Relaxed crystal structures

SrPbCu2O4 (Imm2), relaxed in r2SCAN:
{"group": "Imm2", "cell": {"a": 5.529, "b": 7.099, "c": 5.511}, "sites": [["Pb", "2a", 0, 0, 0.49], ["Sr", "2b", 0, 0.5, 0.496], ["Cu", "4d", 0, 0.25, -0.0023], ["O", "8e", 0.2446, 0.231, 0.2533]]}

Sr2PbCu2O5 (Cm), relaxed in r2SCAN:
{"group": "Cm", "cell": {"a": 20.773, "b": 3.94, "c": 3.509, "beta": 98.03}, "sites": [["Sr", "2a", 0, 0, 0], ["Sr", "2a", 0.1861, 0, 0.1603], ["Pb", "2a", 0.8122, 0, 0.7832], ["Cu", "2a", 0.4049, 0, 0.4217], ["Cu", "2a", 0.5939, 0, 0.5756], ["O", "2a", 0.4989, 0, 0.4909], ["O", "2a", 0.3106, 0, 0.3811], ["O", "2a", 0.6874, 0, 0.6532], ["O", "2a", 0.0944, 0, 0.5792], ["O", "2a", 0.9051, 0, 0.4321]]}

Sr3NiH2O3 (P4/mbm), relaxed in r2SCAN:
{"group": "P4/mbm", "cell": {"a": 5.151, "c": 8.89}, "sites": [["Ni", "2d", 0, 0.5, 0], ["H", "4g", 0.2244, 0.7244, 0], ["O", "4f", 0, 0.5, 0.2199], ["Sr", "4e", 0, 0, 0.2085], ["Sr", "2c", 0, 0.5, 0.5], ["O", "2b", 0, 0, 0.5]]}
